Relaxed crystal structures

Sc3N2 (R-3m), relaxed in r2SCAN:
{"group": "R-3m", "cell": {"a": 3.208, "c": 23.96}, "sites": [["Sc", "3a", 0, 0, 0], ["Sc", "6c", 0, 0, 0.2292], ["N", "6c", 0, 0, 0.3891]]}

Sc21N13 (R3), no spin, relaxed in r2SCAN:
{"group": "R3", "cell": {"a": 8.501, "c": 23.966}, "sites": [["Sc", "3a", 0, 0, 0], ["Sc", "9b", 0.284, 0.8644, -0.0014], ["Sc", "9b", 0.7133, 0.1416, 0], ["Sc", "3a", 0, 0, 0.2301], ["Sc", "9b", 0.2848, 0.8555, 0.2287], ["Sc", "9b", 0.7131, 0.1426, 0.2288], ["Sc", "3a", 0, 0, 0.7704], ["Sc", "9b", 0.2885, 0.8601, 0.7707], ["Sc", "9b", 0.7154, 0.1354, 0.7728], ["N", "9b", 0.2848, 0.8569, 0.389], ["N", "9b", 0.7137, 0.1417, 0.3891], ["N", "3a", 0, 0, 0.6104], ["N", "9b", 0.286, 0.858, 0.6109], ["N", "9b", 0.7141, 0.1441, 0.6114]]}

Ac3N2 (R-3m), relaxed in r2SCAN:
{"group": "R-3m", "cell": {"a": 3.867, "c": 30.449}, "sites": [["Ac", "3a", 0, 0, 0], ["Ac", "6c", 0, 0, 0.2325], ["N", "6c", 0, 0, 0.3904]]}

Sc21N11 (R3), no spin, relaxed in r2SCAN:
{"group": "R3", "cell": {"a": 8.525, "c": 23.97}, "sites": [["Sc", "3a", 0, 0, 0], ["Sc", "9b", 0.2956, 0.8606, 0.0041], ["Sc", "9b", 0.7134, 0.1498, 0.0039], ["Sc", "3a", 0, 0, 0.2336], ["Sc", "9b", 0.2857, 0.8574, 0.2329], ["Sc", "9b", 0.7142, 0.1399, 0.2343], ["Sc", "3a", 0, 0, 0.7759], ["Sc", "9b", 0.283, 0.8545, 0.7797], ["Sc", "9b", 0.7295, 0.1595, 0.7787], ["N", "3a", 0, 0, 0.3944], ["N", "9b", 0.29, 0.8615, 0.3947], ["N", "3a", 0, 0, 0.6171], ["N", "9b", 0.2864, 0.8553, 0.6176], ["N", "9b", 0.7141, 0.143, 0.6169]]}

Sc9N5 (Cm), no spin, relaxed in r2SCAN:
{"group": "Cm", "cell": {"a": 5.57, "b": 9.62, "c": 8.431, "beta": 108.18}, "sites": [["Sc", "2a", 0, 0, 0], ["Sc", "2a", 0.1504, 0, 0.6761], ["Sc", "2a", 0.3578, 0, 0.3726], ["Sc", "4b", 0.1721, 0.3263, 0.6772], ["Sc", "4b", 0.3527, 0.3328, 0.3649], ["Sc", "4b", 0.4754, 0.1735, 0.9979], ["N", "2a", 0.754, 0, 0.514], ["N", "4b", 0.0796, 0.1665, 0.8467], ["N", "4b", 0.2537, 0.1667, 0.5142]]}

La3N2 (R-3m), relaxed in r2SCAN:
{"group": "R-3m", "cell": {"a": 3.698, "c": 29.308}, "sites": [["La", "3a", 0, 0, 0], ["La", "6c", 0, 0, 0.2335], ["N", "6c", 0, 0, 0.3901]]}
